Relaxed crystal structures

LiMnO2 (P-421m), relaxed in r2SCAN+U:
{"group": "P-42_1m", "cell": {"a": 5.121, "c": 2.843}, "sites": [["Li", "2a", 0, 0, 0], ["Mn", "2c", 0, 0.5, 0.291], ["O", "4e", 0.319, 0.819, 0.2149]]}

LiMnO2 (Pnma), relaxed in r2SCAN+U:
{"group": "Pbnm", "cell": {"a": 5.238, "b": 9.911, "c": 2.806}, "sites": [["Li", "4c", 0.3998, 0.8951, 0.75], ["Mn", "4c", 0.1064, 0.1324, 0.75], ["O", "4c", 0.2454, 0.0197, 0.25], ["O", "4c", 0.9579, 0.2387, 0.25]]}

Li3Mn4O8 (P2), relaxed in r2SCAN+U:
{"group": "P2", "cell": {"a": 6.744, "b": 2.841, "c": 7.365, "beta": 91.14}, "sites": [["Li", "1a", 0, 0, 0], ["Li", "1b", 0, 0.6969, 0.5], ["Li", "1c", 0.5, 0.7886, 0], ["Mn", "2e", 0.253, 0.6699, 0.7404], ["Mn", "2e", 0.2624, 0.1892, 0.2757], ["O", "2e", 0.0668, 0.6871, 0.2407], ["O", "2e", 0.219, 0.1741, 0.5649], ["O", "2e", 0.2645, 0.1694, 0.9178], ["O", "2e", 0.4491, 0.6865, 0.2577]]}

Li3Mn4O8 (P2), relaxed in r2SCAN+U:
{"group": "P2", "cell": {"a": 6.741, "b": 5.681, "c": 7.368, "beta": 91.15}, "sites": [["Li", "1a", 0, 0, 0], ["Li", "1a", 0, 0.4988, 0], ["Li", "1b", 0, 0.3472, 0.5], ["Li", "1b", 0, 0.8486, 0.5], ["Li", "1c", 0.5, 0.3925, 0], ["Li", "1c", 0.5, 0.8938, 0], ["Mn", "2e", 0.2527, 0.3345, 0.7407], ["Mn", "2e", 0.2531, 0.8342, 0.7402], ["Mn", "2e", 0.2625, 0.0939, 0.2758], ["Mn", "2e", 0.2624, 0.5941, 0.2757], ["O", "2e", 0.0641, 0.3427, 0.2402], ["O", "2e", 0.0691, 0.8432, 0.2411], ["O", "2e", 0.2189, 0.0882, 0.565], ["O", "2e", 0.219, 0.5847, 0.5651], ["O", "2e", 0.2646, 0.0854, 0.9176], ["O", "2e", 0.2644, 0.5827, 0.9179], ["O", "2e", 0.4521, 0.3425, 0.2579], ["O", "2e", 0.4467, 0.8428, 0.2576]]}

LiMnO3 (C2/m), relaxed in r2SCAN+U:
{"group": "C2/m", "cell": {"a": 4.786, "b": 8.862, "c": 5.253, "beta": 115.32}, "sites": [["Li", "4i", 0.1612, 0.5, 0.3615], ["Mn", "4g", 0, 0.1571, 0], ["O", "4i", 0.2206, 0, 0.2362], ["O", "8j", 0.2422, 0.3261, 0.1882]]}

LiMnO3 (C2/m), relaxed in HSE06:
{"group": "C2/m", "cell": {"a": 4.759, "b": 8.858, "c": 5.267, "beta": 115.12}, "sites": [["Li", "4i", 0.1577, 0.5, 0.3602], ["Mn", "4g", 0, 0.1564, 0], ["O", "4i", 0.2163, 0, 0.2349], ["O", "8j", 0.2348, 0.3262, 0.1826]]}

LiMnO2 (Cm), relaxed in r2SCAN+U:
{"group": "Cm", "cell": {"a": 5.59, "b": 2.829, "c": 5.076, "beta": 93.46}, "sites": [["Li", "2a", 0.335, 0, 0.418], ["Mn", "2a", 0.0275, 0, 0.9775], ["O", "2a", 0.3705, 0, 0.785], ["O", "2a", 0.6453, 0, 0.2175]]}

Li2Mn2O5 (C2/m), relaxed in r2SCAN+U:
{"group": "C2/m", "cell": {"a": 4.92, "b": 14.291, "c": 5.142, "beta": 110.82}, "sites": [["Li", "4i", 0.1513, 0, 0.3499], ["Li", "4h", 0, 0.3033, 0.5], ["Mn", "4g", 0, 0.1961, 0], ["Mn", "4g", 0, 0.4036, 0], ["O", "4i", 0.7147, 0, 0.2225], ["O", "8j", 0.2612, 0.111, 0.2148], ["O", "8j", 0.7465, 0.2009, 0.2106]]}

Li6Mn5O12 (C2), relaxed in r2SCAN+U:
{"group": "C2", "cell": {"a": 5.127, "b": 8.533, "c": 9.565, "beta": 97.84}, "sites": [["Li", "4c", 0.1915, 0, 0.7145], ["Li", "4c", 0.2139, 0.6996, 0.7234], ["Li", "4c", 0.2451, 0.8511, 0.2766], ["Mn", "2a", 0, 0.0176, 0], ["Mn", "2a", 0, 0.3476, 0], ["Mn", "2a", 0, 0.6857, 0], ["Mn", "2b", 0, 0.185, 0.5], ["Mn", "2b", 0, 0.5204, 0.5], ["O", "4c", 0.0936, 0.3524, 0.384], ["O", "4c", 0.0965, 0.8532, 0.88], ["O", "4c", 0.1027, 0.1796, 0.8865], ["O", "4c", 0.1473, 0.5161, 0.8992], ["O", "4c", 0.1599, 0.6656, 0.385], ["O", "4c", 0.1609, 0.0376, 0.3873]]}

Li6Mn7O16 (C2/m), relaxed in r2SCAN+U:
{"group": "C2/m", "cell": {"a": 10.06, "b": 11.34, "c": 5.075, "beta": 90.25}, "sites": [["Li", "4i", 0.2118, 0, 0.2947], ["Li", "8j", 0.2112, 0.1266, 0.8432], ["Mn", "4h", 0, 0.1214, 0.5], ["Mn", "4g", 0, 0.245, 0], ["Mn", "4h", 0, 0.3721, 0.5], ["Mn", "2b", 0, 0.5, 0], ["O", "4i", 0.1142, 0, 0.6222], ["O", "8j", 0.1038, 0.1351, 0.1815], ["O", "8j", 0.0967, 0.2442, 0.6763], ["O", "8j", 0.1046, 0.376, 0.1346], ["O", "4i", 0.0952, 0.5, 0.6713]]}

Li6Mn5O12 (C2/m), relaxed in r2SCAN+U:
{"group": "C2/m", "cell": {"a": 5.14, "b": 8.625, "c": 10.125, "beta": 102.03}, "sites": [["Li", "4i", 0.7729, 0, 0.2134], ["Li", "8j", 0.2349, 0.1509, 0.2062], ["Mn", "4g", 0, 0.3325, 0], ["Mn", "2d", 0.5, 0, 0.5], ["Mn", "4h", 0, 0.1697, 0.5], ["O", "4i", 0.4195, 0, 0.1093], ["O", "8j", 0.8554, 0.1854, 0.1091], ["O", "4i", 0.7886, 0, 0.4025], ["O", "8j", 0.3177, 0.1614, 0.3934]]}

Li2MnO3 (Cmc21), relaxed in r2SCAN+U:
{"group": "Cmc2_1", "cell": {"a": 8.463, "b": 4.884, "c": 9.612}, "sites": [["Li", "4a", 0, 0.8315, 0.212], ["Li", "8b", 0.1621, 1.3265, 0.2327], ["Li", "4a", 0, 0.8339, 0.9635], ["Mn", "8b", 0.3334, 0.8321, -0.0299], ["O", "4a", 0, 0.1883, 0.0823], ["O", "8b", 0.1777, 0.6546, 0.0801], ["O", "4a", 0, 0.4749, 0.8574], ["O", "8b", 0.1779, 0.01, 0.8584]]}

Li2MnO3 (P31m), relaxed in r2SCAN+U:
{"group": "P31m", "cell": {"a": 4.967, "c": 4.997}, "sites": [["Li", "3c", 0.6794, 0, 0.425], ["Li", "1a", 0, 0, 0.9673], ["Mn", "2b", "1/3", "2/3", -0.0088], ["O", "3c", 0.3547, 0, 0.2135], ["O", "3c", 0.64, 0, 0.7944]]}

Li6Mn5O12 (P-31m), relaxed in r2SCAN+U:
{"group": "P-31m", "cell": {"a": 5.043, "c": 9.933}, "sites": [["Li", "6k", 0.691, 0, 0.209], ["Mn", "2c", "1/3", "2/3", 0], ["Mn", "2d", "1/3", "2/3", 0.5], ["Mn", "1b", 0, 0, 0.5], ["O", "6k", 0.372, 0, 0.1091], ["O", "6k", 0.6355, 0, 0.396]]}
